Relaxed structures from a DFT study of these cases:
- a Ga dangling bond (backed by three N) with added F near the interface of Al2SiO5 on GaN(0001)
- a Ga dangling bond (backed by three N) near the interface of Al2SiO5 on GaN(0001)

They can include metastable forms and reference structures, such as a clean host or a free molecule. Learned potentials proposed many of the starting structures, and made any amorphous part.

A periodic cell (Al30FGa75H4N75O76Si15, net moment 1 μB), relaxed in r2SCAN:
276
Lattice="11.4785 0 0 -0.4415 11.47 0 0.5053 -0.5656 23.5528" pbc="T T T"
N 8.091 5.582 0.031
N 7.247 8.616 0.032
N 1.005 10.131 0.034
N 9.412 10.857 0.029
N 0.471 1.663 0.056
N 2.704 3.961 0.081
N 10.296 7.848 0.058
Ga 8.486 0.713 0.453
Ga 5.369 1.491 0.451
Ga 7.583 3.759 0.503
Ga 3.649 7.534 0.535
Ga 10.686 3.002 0.645
Ga 4.519 4.513 0.575
Ga 1.427 5.292 0.631
Ga 9.886 6.009 0.605
Ga 6.707 6.835 0.613
Ga 5.859 9.843 0.556
Ga 2.826 10.554 0.584
Ga 2.247 2.189 0.682
Ga 0.596 8.33 0.654
Ga 8.947 9.085 0.711
Ga -0.321 11.377 0.711
N 8.537 0.631 2.396
N 5.332 1.424 2.392
N 7.625 3.819 2.433
N 4.514 4.502 2.545
N 3.626 7.558 2.532
N 5.853 9.874 2.522
N 2.762 10.602 2.549
N 2.289 2.193 2.61
N 10.702 2.981 2.59
N 1.438 5.292 2.583
N 9.85 6.046 2.564
N 6.728 6.824 2.573
N 0.576 8.329 2.589
N 8.962 9.086 2.631
N -0.321 11.372 2.631
Ga 6.731 0.199 3.16
Ga 3.647 0.917 3.173
Ga 8.903 2.462 3.168
Ga 5.861 3.214 3.154
Ga 2.765 3.991 3.199
Ga 11.152 4.76 3.218
Ga 8.062 5.538 3.161
Ga 4.96 6.282 3.174
Ga 1.897 7.056 3.234
Ga 10.29 7.812 3.232
Ga 7.166 8.598 3.208
Ga 4.096 9.337 3.179
Ga 1.019 10.108 3.238
Ga 9.37 10.888 3.206
Ga 0.532 1.699 3.254
F 7.164 1.948 3.928
N 3.649 0.928 5.144
N 8.059 5.517 5.129
N 4.945 6.304 5.136
N 4.068 9.338 5.146
N 6.708 0.072 5.202
N 0.57 1.692 5.202
N 9.034 2.489 5.197
N 5.77 3.301 5.187
N 2.736 3.997 5.161
N 11.162 4.772 5.165
N 1.873 7.065 5.181
N 10.277 7.829 5.181
N 7.169 8.569 5.162
N 0.998 10.121 5.188
N 9.376 10.888 5.161
Ga 11.579 -0.085 5.831
Ga 8.482 0.697 5.787
Ga 5.418 1.456 5.772
Ga 2.338 2.208 5.814
Ga 10.743 2.991 5.827
Ga 7.603 3.721 5.761
Ga 4.484 4.542 5.812
Ga 1.434 5.281 5.805
Ga 9.82 6.034 5.779
Ga 6.716 6.782 5.771
Ga 3.639 7.572 5.805
Ga 0.561 8.345 5.833
Ga 8.928 9.103 5.796
Ga 5.824 9.815 5.83
Ga 2.768 10.624 5.82
N 5.391 1.458 7.733
N 7.61 3.73 7.728
N 9.838 6.035 7.724
N 6.71 6.788 7.726
N 11.576 -0.098 7.799
N 8.509 0.682 7.75
N 2.321 2.202 7.788
N 10.728 2.981 7.774
N 4.495 4.524 7.761
N 1.442 5.277 7.754
N 3.648 7.561 7.752
N 0.576 8.356 7.787
N 8.937 9.091 7.752
N 5.828 9.841 7.781
N 2.757 10.613 7.788
Ga 6.726 0.186 8.341
Ga 8.06 5.525 8.316
Ga 3.655 0.919 8.418
Ga 0.542 1.69 8.411
Ga 8.952 2.469 8.371
Ga 5.827 3.247 8.36
Ga 2.753 4.003 8.413
Ga 11.163 4.764 8.379
Ga 4.95 6.285 8.422
Ga 1.896 7.055 8.404
Ga 10.281 7.821 8.369
Ga 7.168 8.566 8.379
Ga 4.072 9.32 8.446
Ga 9.357 10.864 8.431
Ga 0.999 10.136 8.478
N 8.081 5.546 10.244
N 6.718 0.222 10.269
N 8.957 2.487 10.338
N 5.819 3.263 10.312
N 11.175 4.757 10.327
N 1.904 7.052 10.337
N 10.314 7.81 10.307
N 7.156 8.562 10.318
N 3.645 0.91 10.389
N 0.513 1.686 10.373
N 2.744 4.002 10.38
N 4.944 6.262 10.378
N 4.074 9.294 10.395
N 9.317 10.851 10.413
N 0.987 10.167 10.495
Ga 5.412 1.463 10.939
Ga 2.296 2.2 10.9
Ga 7.604 3.789 10.853
Ga 9.836 6.04 10.867
Ga 6.724 6.775 10.905
Ga 5.852 9.881 10.901
Ga 8.445 0.711 10.964
Ga 10.705 3.002 10.984
Ga 1.44 5.3 10.979
Ga 0.588 8.32 10.955
Ga 8.919 9.015 11.02
Ga 11.493 -0.069 11.06
Ga 4.508 4.505 11.055
Ga 3.645 7.524 11.134
Ga 2.822 10.589 11.128
H 9.041 8.648 12.497
O 6.014 10.344 12.61
O 7.577 3.829 12.702
O 9.796 5.677 12.712
O 6.841 6.403 12.69
O 8.352 1.082 12.834
O 5.459 1.814 12.799
O 2.24 2.088 12.76
O 0.961 8.18 12.764
O 11.092 0.369 12.911
O 11.105 3.155 12.891
O 4.168 4.163 12.923
O 1.191 5.453 12.877
O 3.573 7.079 12.911
O 3.313 10.428 12.891
Al 7.116 2.259 13.409
Al 0.619 1.776 13.521
Al 11.143 4.83 13.497
Al 8.193 5.427 13.511
Al 3.874 2.236 13.611
Al 2.158 6.655 13.809
Al 9.507 0.179 13.888
O 8.14 10.09 14.015
Si 6.453 10.079 14.1
Si 0.554 8.824 14.192
Al 6.356 7.043 14.297
O 1.335 10.211 14.443
Si 2.878 10.792 14.384
Si 4.284 4.763 14.456
O 10.496 8.893 14.483
O 8.133 7.036 14.626
O 5.943 8.651 14.633
O 3.468 0.89 14.651
O 8.755 4.475 14.881
O 5.566 5.598 14.859
Al 8.839 8.634 14.855
O 7.11 2.404 15.079
O 4.093 3.249 15.141
O 2.955 5.512 15.108
O 1.157 7.543 15.093
O 6.475 -0.275 15.157
O 0.789 1.728 15.195
O 11.199 5.241 15.272
O 9.73 0.752 15.467
O 3.556 10.271 15.845
Si 9.764 4.753 16.032
Al 0.098 6.752 16.444
O 8.632 9.237 16.426
Al 5.615 -0.368 16.649
Al 1.064 0.818 16.573
Si 6.673 2.444 16.574
O 5.306 1.526 16.841
Al 3.624 2.405 16.756
O 10.108 3.361 16.849
O 0.76 10.572 16.875
Al 9.495 1.377 17.009
O 1.783 3.511 16.963
Al 2.786 5.05 16.971
O 9.699 6.112 16.957
O 6.611 3.9 17.213
O 2.688 0.977 17.303
O 1.466 6.182 17.424
O 11.156 8.146 17.413
Al 2.658 10.637 17.394
O 7.776 1.61 17.519
Al 0.244 3.24 17.691
O 3.894 6.615 17.682
O 6.714 6.789 17.719
O 4.011 3.891 17.753
Si 8.146 9.707 17.835
O 6.533 10.135 17.752
O 11.314 1.391 17.879
Si 0.391 9.423 17.977
O 9.366 -0.274 18.235
Al 8.433 6.74 18.224
O 2.027 9.058 18.197
O 4.212 10.813 18.213
Al 2.418 7.329 18.447
Si 5.324 6.905 18.511
Al 5.567 4.088 18.59
O 8.44 8.448 18.827
O 11.321 4.116 19.137
Al 10.753 0.153 19.249
Al 5.443 10.067 19.211
O 11.244 10.197 19.212
O 8.825 5.313 19.267
O 4.966 8.308 19.265
Al 7.546 1.728 19.377
O 9.174 2.545 19.427
O 5.386 5.593 19.54
O 6.206 2.818 19.625
Si 9.768 4.093 19.646
O 7.089 0.081 19.952
O 2.076 6.958 20.05
O 10.69 0.902 20.895
O 5.356 10.019 21.071
O 1.751 -0.373 21.298
O 7.675 1.979 21.322
O 1.421 2.564 21.302
O 10.135 3.815 21.273
O 2.334 4.723 21.306
O 9.399 7.3 21.293
O 6.363 7.495 21.335
O 8.049 9.854 21.317
O 4.612 2.619 21.393
O 0.244 8.644 21.441
O 2.938 9.042 21.354
Al 9.446 2.145 21.521
Si 6.245 2.937 21.496
O 6.705 4.48 21.48
Al 5.678 5.874 21.493
O 0.292 6.021 21.467
Si 2.428 6.35 21.493
O 4.06 6.677 21.5
Al 4.617 8.434 21.521
Si 6.762 10.799 21.461
Al 0.469 4.23 21.57
Al 7.94 8.14 21.68
Al 0.834 0.988 21.754
Al 3.055 3.201 21.786
Si 1.529 9.589 21.81
Si 10.884 7.314 21.852
H 3.986 0.334 22.519
H 8.573 5.061 22.565
H 9.951 10.191 22.566
N 7.186 -0.341 23.227
N 9.478 1.937 23.406
N 6.319 2.695 23.387
N 2.326 6.519 23.371
N 4.075 0.351 23.537
N 11.701 4.168 23.512
N 5.487 5.716 23.521
N 4.641 8.736 23.489

A periodic cell (Al30FGa75H4N75O76Si15, charge -1), relaxed in r2SCAN:
276
Lattice="11.4785 0 0 -0.4415 11.47 0 0.5053 -0.5656 23.5528" pbc="T T T"
N 3.587 0.923 0.032
N 0.474 1.662 0.042
N 7.242 8.605 0.043
N 1.015 10.121 0.01
N 9.386 10.869 0.046
N 2.698 3.96 0.087
N 8.079 5.552 0.078
N 10.288 7.85 0.053
Ga 8.451 0.718 0.48
Ga 5.384 1.494 0.502
Ga 3.642 7.531 0.548
Ga 10.694 3.017 0.63
Ga 7.58 3.729 0.563
Ga 4.51 4.513 0.591
Ga 1.42 5.293 0.634
Ga 9.88 6.009 0.615
Ga 6.702 6.825 0.635
Ga 5.852 9.831 0.568
Ga 2.822 10.553 0.598
Ga 2.239 2.188 0.701
Ga 0.591 8.329 0.655
Ga 8.944 9.09 0.725
Ga -0.317 11.364 0.691
N 8.406 0.668 2.409
N 5.383 1.45 2.481
N 10.711 3.058 2.533
N 7.593 3.746 2.522
N 3.623 7.557 2.539
N 5.845 9.865 2.531
N 2.294 2.189 2.62
N 4.51 4.497 2.558
N 1.443 5.299 2.583
N 9.822 6.054 2.571
N 6.724 6.809 2.588
N 0.573 8.31 2.587
N 8.949 9.092 2.638
N 2.781 10.608 2.557
N -0.279 11.311 2.573
Ga 6.71 0.184 3.152
Ga 3.639 0.923 3.204
Ga 8.928 2.46 3.186
Ga 5.837 3.227 3.174
Ga 2.749 3.987 3.204
Ga 11.149 4.783 3.206
Ga 8.048 5.523 3.193
Ga 4.95 6.283 3.18
Ga 1.893 7.054 3.24
Ga 10.276 7.82 3.241
Ga 7.165 8.593 3.215
Ga 4.09 9.333 3.186
Ga 1.025 10.094 3.225
Ga 9.368 10.902 3.235
Ga 0.506 1.686 3.258
F 10.209 1.188 3.976
N 6.731 0.182 5.128
N 5.812 3.241 5.138
N 4.94 6.292 5.141
N 3.653 0.927 5.168
N 8.841 2.545 5.219
N 2.747 3.996 5.166
N 11.144 4.75 5.162
N 8.035 5.545 5.156
N 1.87 7.058 5.189
N 10.273 7.801 5.192
N 7.146 8.582 5.17
N 4.076 9.349 5.153
N 0.995 10.111 5.185
N 0.623 1.709 5.265
N 9.346 10.776 5.253
Ga 11.565 -0.095 5.827
Ga 8.507 0.691 5.787
Ga 5.411 1.454 5.779
Ga 2.35 2.214 5.845
Ga 10.68 2.958 5.786
Ga 7.555 3.777 5.813
Ga 4.5 4.517 5.781
Ga 1.425 5.264 5.799
Ga 9.817 6.015 5.784
Ga 6.696 6.805 5.778
Ga 3.641 7.569 5.802
Ga 0.553 8.338 5.83
Ga 8.915 9.041 5.841
Ga 5.838 9.873 5.79
Ga 2.756 10.62 5.82
N 5.387 1.461 7.738
N 4.497 4.514 7.741
N 9.828 6.029 7.737
N 6.696 6.798 7.737
N 11.569 -0.105 7.814
N 8.499 0.683 7.759
N 2.324 2.205 7.821
N 10.697 2.973 7.755
N 7.58 3.75 7.771
N 1.432 5.272 7.755
N 3.643 7.562 7.753
N 0.566 8.352 7.793
N 8.923 9.063 7.798
N 5.826 9.869 7.753
N 2.748 10.613 7.795
Ga 6.722 0.196 8.349
Ga 8.046 5.543 8.331
Ga 3.649 0.916 8.423
Ga 0.526 1.691 8.391
Ga 8.929 2.475 8.369
Ga 5.809 3.248 8.381
Ga 2.751 4.007 8.408
Ga 11.149 4.751 8.365
Ga 4.94 6.28 8.411
Ga 1.888 7.055 8.396
Ga 10.277 7.81 8.384
Ga 7.144 8.576 8.383
Ga 4.07 9.327 8.43
Ga 9.348 10.856 8.423
Ga 0.99 10.134 8.477
N 6.709 0.225 10.279
N 8.944 2.489 10.343
N 5.805 3.262 10.33
N 11.165 4.752 10.325
N 8.071 5.554 10.261
N 1.898 7.051 10.335
N 10.311 7.807 10.326
N 7.135 8.566 10.326
N 3.639 0.908 10.399
N 0.501 1.687 10.37
N 2.739 4.005 10.381
N 4.935 6.257 10.375
N 4.068 9.296 10.388
N 9.306 10.849 10.42
N 0.979 10.165 10.504
Ga 5.402 1.461 10.948
Ga 2.285 2.2 10.889
Ga 7.595 3.792 10.854
Ga 9.831 6.036 10.87
Ga 6.711 6.778 10.909
Ga 5.839 9.885 10.906
Ga 8.439 0.712 10.963
Ga 10.695 3 10.978
Ga 1.431 5.298 10.967
Ga 0.585 8.318 10.957
Ga 8.906 9.012 11.018
Ga 11.483 -0.069 11.052
Ga 4.496 4.507 11.058
Ga 3.639 7.522 11.123
Ga 2.814 10.586 11.123
H 9.001 8.629 12.497
O 5.991 10.349 12.619
O 7.568 3.832 12.707
O 9.79 5.675 12.72
O 6.827 6.404 12.698
O 8.342 1.087 12.839
O 5.449 1.815 12.811
O 2.231 2.093 12.757
O 0.967 8.173 12.773
O 11.083 0.371 12.914
O 11.095 3.155 12.895
O 4.159 4.164 12.929
O 1.186 5.453 12.873
O 3.569 7.08 12.907
O 3.3 10.425 12.893
Al 7.105 2.263 13.412
Al 0.612 1.776 13.517
Al 11.141 4.829 13.492
Al 8.183 5.429 13.511
Al 3.861 2.242 13.611
Al 2.145 6.666 13.796
Al 9.5 0.188 13.889
O 8.131 10.099 14.011
Si 6.444 10.084 14.103
Si 0.548 8.824 14.194
Al 6.348 7.045 14.302
O 1.326 10.212 14.447
Si 2.868 10.795 14.384
Si 4.27 4.768 14.46
O 10.488 8.896 14.473
O 8.125 7.041 14.629
O 5.94 8.655 14.641
O 3.457 0.893 14.651
Al 8.829 8.641 14.846
O 8.731 4.483 14.893
O 5.55 5.604 14.868
O 7.097 2.406 15.083
O 4.079 3.254 15.146
O 2.94 5.517 15.107
O 1.146 7.544 15.097
O 6.468 -0.273 15.165
O 0.781 1.724 15.193
O 11.188 5.239 15.27
O 9.718 0.756 15.473
O 3.546 10.274 15.847
Si 9.755 4.753 16.032
Al 0.091 6.75 16.445
O 8.628 9.253 16.416
Al 1.052 0.815 16.572
Si 6.658 2.442 16.577
Al 5.607 -0.366 16.655
O 5.29 1.525 16.841
Al 3.609 2.406 16.757
O 10.1 3.358 16.843
O 0.753 10.57 16.876
Al 9.479 1.379 17.017
O 1.773 3.512 16.96
Al 2.779 5.051 16.972
O 9.697 6.11 16.96
O 6.594 3.896 17.219
O 2.676 0.976 17.305
O 1.46 6.184 17.426
O 11.147 8.146 17.41
Al 2.65 10.637 17.396
O 7.756 1.602 17.521
Al 11.712 3.238 17.688
O 3.89 6.606 17.679
O 6.713 6.781 17.714
O 3.998 3.887 17.76
Si 8.14 9.71 17.83
O 6.527 10.137 17.753
O 11.307 1.39 17.878
Si 0.382 9.421 17.978
O 9.356 -0.271 18.236
Al 8.428 6.735 18.228
O 2.018 9.056 18.197
O 4.204 10.81 18.216
Si 5.323 6.896 18.508
Al 2.419 7.327 18.451
Al 5.555 4.08 18.6
O 8.437 8.447 18.813
O 11.309 4.113 19.131
O 4.967 8.303 19.246
Al 5.436 10.059 19.213
O 11.229 10.197 19.207
Al 10.742 0.157 19.254
O 8.817 5.306 19.266
Al 7.536 1.727 19.386
O 9.165 2.54 19.406
O 5.385 5.589 19.541
O 6.192 2.812 19.632
Si 9.757 4.083 19.645
O 7.08 0.08 19.961
O 2.078 6.948 20.049
O 10.683 0.905 20.898
O 5.347 10.01 21.067
O 1.749 -0.379 21.278
O 7.674 1.984 21.325
O 1.42 2.565 21.289
O 10.124 3.805 21.268
O 2.335 4.721 21.303
O 9.391 7.306 21.288
O 6.359 7.494 21.337
O 2.938 9.039 21.326
O 8.034 9.849 21.323
O 4.612 2.61 21.413
O 0.276 6.022 21.447
O 0.242 8.641 21.429
Al 9.44 2.139 21.549
Si 6.243 2.931 21.522
O 6.699 4.475 21.49
Al 5.676 5.873 21.515
Si 2.431 6.348 21.497
O 4.061 6.676 21.497
Al 4.609 8.432 21.54
Si 6.747 10.794 21.471
Al 0.464 4.236 21.567
Al 0.84 0.986 21.749
Al 7.933 8.136 21.7
Al 3.05 3.198 21.797
Si 1.532 9.584 21.797
Si 10.877 7.315 21.85
H 4.04 0.358 22.564
H 8.543 4.997 22.611
H 9.891 10.215 22.581
N 7.165 -0.344 23.23
N 9.469 1.935 23.422
N 6.32 2.69 23.415
N 2.322 6.519 23.364
N 11.7 4.184 23.488
N 5.48 5.714 23.53
N 4.633 8.733 23.491

A periodic cell (Al30FGa75H4N75O76Si15, net moment 1 μB), relaxed in r2SCAN:
276
Lattice="11.4785 0 0 -0.4415 11.47 0 0.5053 -0.5656 23.5528" pbc="T T T"
N 3.58 0.92 0.008
N 10.284 7.838 0.041
N 7.221 8.604 0.004
N 0.986 10.136 0.034
N 0.464 1.664 0.052
N 2.692 3.969 0.067
N 8.072 5.557 0.055
N 9.374 10.873 0.057
Ga 8.44 0.735 0.454
Ga 5.374 1.499 0.477
Ga 7.563 3.739 0.527
Ga 3.63 7.533 0.526
Ga 5.842 9.832 0.542
Ga 10.68 3.003 0.638
Ga 4.504 4.519 0.564
Ga 1.411 5.295 0.622
Ga 9.872 6 0.599
Ga 6.689 6.826 0.601
Ga 0.579 8.33 0.648
Ga 2.811 10.556 0.582
Ga 2.246 2.196 0.665
Ga 8.924 9.063 0.669
Ga -0.339 11.382 0.707
N 8.434 0.703 2.419
N 5.381 1.453 2.456
N 7.585 3.749 2.489
N 4.507 4.505 2.533
N 3.606 7.56 2.524
N 5.838 9.878 2.51
N 2.303 2.201 2.583
N 10.685 2.971 2.584
N 1.418 5.296 2.574
N 9.824 6.031 2.558
N 6.714 6.806 2.557
N 0.555 8.337 2.585
N 8.933 9.062 2.574
N 2.745 10.621 2.55
N -0.368 11.382 2.641
Ga 6.691 0.191 3.146
Ga 8.891 2.471 3.148
Ga 5.825 3.233 3.148
Ga 9.3 10.884 3.098
Ga 3.639 0.931 3.187
Ga 0.548 1.712 3.233
Ga 2.753 4.007 3.178
Ga 11.136 4.757 3.215
Ga 8.038 5.527 3.166
Ga 4.941 6.291 3.157
Ga 1.876 7.062 3.23
Ga 10.266 7.81 3.214
Ga 7.146 8.585 3.183
Ga 4.072 9.338 3.162
Ga 0.989 10.12 3.227
N 8.866 10.69 4.933
N 6.614 0.187 5.105
N 8.874 2.486 5.088
N 5.82 3.241 5.112
N 2.776 4.046 5.137
N 8.044 5.535 5.127
N 4.943 6.301 5.118
N 7.115 8.558 5.138
N 4.069 9.334 5.129
N 3.623 0.935 5.152
N 0.69 1.785 5.152
N 11.141 4.735 5.16
N 1.857 7.069 5.178
N 10.275 7.81 5.168
N 1.003 10.115 5.186
Ga 7.588 3.751 5.748
Ga 8.353 0.712 5.783
Ga 5.364 1.475 5.782
Ga 2.396 2.292 5.811
Ga 10.683 2.916 5.778
Ga 4.527 4.536 5.769
Ga 1.422 5.272 5.792
Ga 9.822 6.011 5.771
Ga 6.695 6.784 5.765
Ga 3.636 7.56 5.795
Ga 0.549 8.338 5.846
Ga 8.89 9.003 5.799
Ga 5.822 9.862 5.778
Ga 2.81 10.61 5.825
Ga 0.499 0.059 6.003
F 10.277 0.728 6.211
N 5.37 1.468 7.732
N 10.704 2.967 7.744
N 7.603 3.737 7.71
N 4.516 4.52 7.725
N 1.44 5.267 7.744
N 9.84 6.04 7.718
N 6.717 6.803 7.717
N 3.651 7.554 7.743
N 8.958 9.104 7.736
N 5.832 9.859 7.736
N 8.419 0.676 7.77
N 2.327 2.22 7.787
N 0.589 8.35 7.797
N 2.782 10.605 7.794
N 0.235 -0.121 7.927
Ga 8.06 5.532 8.306
Ga 6.682 0.187 8.372
Ga 3.642 0.923 8.425
Ga 0.549 1.723 8.447
Ga 8.928 2.458 8.362
Ga 5.829 3.249 8.362
Ga 2.769 4.015 8.403
Ga 11.154 4.749 8.357
Ga 4.959 6.284 8.405
Ga 1.9 7.04 8.4
Ga 10.291 7.824 8.372
Ga 7.172 8.589 8.358
Ga 4.093 9.311 8.434
Ga 9.38 10.902 8.382
Ga 1.065 10.091 8.562
N 8.08 5.546 10.234
N 6.699 0.217 10.293
N 8.95 2.489 10.332
N 5.818 3.262 10.311
N 11.173 4.752 10.314
N 1.906 7.045 10.336
N 10.319 7.811 10.31
N 7.162 8.57 10.297
N 3.638 0.908 10.398
N 0.515 1.704 10.398
N 2.754 4.006 10.371
N 4.951 6.26 10.363
N 4.081 9.289 10.389
N 9.327 10.868 10.379
N 1.007 10.147 10.557
Ga 7.603 3.791 10.848
Ga 5.403 1.466 10.949
Ga 2.301 2.21 10.909
Ga 9.836 6.037 10.855
Ga 6.731 6.781 10.89
Ga 5.855 9.872 10.907
Ga 8.444 0.709 10.95
Ga 10.693 3.008 10.991
Ga 1.438 5.291 10.971
Ga 0.592 8.301 10.98
Ga 8.927 9.034 10.996
Ga 11.498 -0.068 11.054
Ga 4.513 4.509 11.054
Ga 3.651 7.515 11.124
Ga 2.84 10.583 11.149
H 9.051 8.718 12.484
O 6.026 10.307 12.62
O 7.574 3.831 12.698
O 9.795 5.678 12.704
O 6.841 6.415 12.68
O 8.347 1.077 12.828
O 5.455 1.815 12.807
O 2.237 2.097 12.768
O 0.971 8.146 12.791
O 11.086 0.369 12.909
O 11.092 3.157 12.898
O 4.168 4.163 12.92
O 1.19 5.444 12.873
O 3.576 7.071 12.903
O 3.339 10.426 12.908
Al 7.116 2.26 13.407
Al 0.611 1.777 13.519
Al 11.139 4.833 13.495
Al 8.19 5.432 13.502
Al 3.87 2.241 13.617
Al 2.148 6.665 13.795
Al 9.503 0.18 13.886
O 8.14 10.09 14.039
Si 6.453 10.071 14.116
Si 0.557 8.819 14.207
Al 6.354 7.046 14.291
O 1.337 10.21 14.434
Si 2.879 10.795 14.392
Si 4.278 4.769 14.451
O 10.498 8.886 14.489
O 8.133 7.037 14.618
O 3.461 0.894 14.658
O 5.944 8.648 14.664
O 8.749 4.479 14.875
O 5.565 5.599 14.851
Al 8.839 8.632 14.866
O 7.109 2.405 15.077
O 4.087 3.256 15.142
O 2.95 5.517 15.103
O 1.163 7.546 15.113
O 6.464 -0.273 15.158
O 0.78 1.725 15.194
O 11.191 5.248 15.271
O 9.723 0.754 15.466
O 3.549 10.274 15.853
Si 9.755 4.758 16.029
Al 0.093 6.752 16.448
O 8.636 9.217 16.444
Al 1.052 0.816 16.572
Si 6.663 2.445 16.57
Al 5.606 -0.365 16.651
O 5.296 1.528 16.838
Al 3.611 2.405 16.751
O 10.099 3.366 16.849
O 0.749 10.57 16.87
Al 9.485 1.383 17.006
O 1.774 3.511 16.958
Al 2.779 5.051 16.965
O 9.688 6.115 16.957
O 6.601 3.9 17.212
O 2.675 0.978 17.306
O 1.458 6.176 17.429
O 11.151 8.142 17.426
Al 2.65 10.641 17.398
O 7.766 1.61 17.517
Al 11.714 3.242 17.689
O 3.885 6.614 17.678
O 6.704 6.79 17.719
O 4 3.889 17.752
Si 8.136 9.705 17.844
O 6.524 10.134 17.752
O 11.301 1.392 17.878
Si 0.383 9.424 17.978
O 9.353 -0.275 18.24
Al 8.422 6.742 18.224
O 2.02 9.062 18.197
O 4.203 10.821 18.217
Al 2.41 7.33 18.443
Si 5.313 6.905 18.508
Al 5.556 4.087 18.587
O 8.419 8.448 18.845
O 11.31 4.109 19.142
Al 10.74 0.156 19.249
Al 5.431 10.066 19.209
O 11.236 10.203 19.211
O 8.813 5.311 19.264
O 4.949 8.309 19.258
Al 7.534 1.726 19.373
O 9.16 2.543 19.428
O 5.375 5.592 19.537
O 6.195 2.819 19.625
Si 9.754 4.092 19.645
O 7.074 0.082 19.951
O 2.062 6.969 20.046
O 10.676 0.904 20.898
O 5.343 10.019 21.069
O 1.738 -0.371 21.294
O 7.662 1.974 21.326
O 1.411 2.565 21.294
O 10.117 3.817 21.273
O 2.323 4.724 21.29
O 9.386 7.301 21.281
O 6.345 7.495 21.316
O 8.035 9.862 21.323
O 4.603 2.608 21.396
O 0.279 6.018 21.449
O 0.229 8.646 21.439
O 2.923 9.048 21.355
Al 9.431 2.147 21.522
Si 6.234 2.933 21.496
O 6.691 4.477 21.483
Al 5.662 5.873 21.487
Si 2.413 6.351 21.485
O 4.044 6.679 21.492
Al 4.599 8.434 21.517
Si 6.745 10.803 21.461
Al 0.457 4.228 21.557
Al 0.824 0.991 21.75
Al 7.923 8.14 21.654
Al 3.046 3.204 21.775
Si 10.872 7.309 21.838
Si 1.513 9.592 21.808
H 4.037 0.347 22.54
H 8.546 5.007 22.587
H 9.9 10.235 22.59
N 7.164 -0.339 23.23
N 9.463 1.942 23.411
N 6.307 2.693 23.397
N 2.307 6.521 23.36
N 11.689 4.167 23.5
N 5.467 5.718 23.511
N 4.62 8.737 23.484
